Relaxed surfaces of Ta3Sn (Cmcm)

Miller indices refer to the conventional cell with roughly a = 3.5 Å, b = 19.6 Å, c = 4.5 Å. A slab's termination, or an adsorbate's site, needn't be the most stable one. Unless it was free, the lattice is the bulk crystal's, which may come from another functional.

A (010) slab (4 Sn and 12 Ta atoms), relaxed in PBEsol with the first 8 atoms held:
16
Lattice="3.4305 0 0 0 4.5579 0 0 0 31.5804" pbc="T T F"
Ta 0 1.139 11.958
Ta 1.715 3.418 12.235
Sn 1.715 1.139 14.261
Ta 0 3.418 14.504
Ta 1.715 1.139 17.076
Sn 0 3.418 17.319
Ta 0 1.139 19.345
Ta 1.715 3.418 19.622
Sn 1.715 3.418 7.46
Ta 0 1.139 7.694
Ta 1.715 1.139 9.773
Ta 0 3.418 9.962
Ta 1.715 1.139 21.618
Ta 0 3.418 21.808
Ta 1.715 3.418 23.887
Sn 0 1.139 24.121
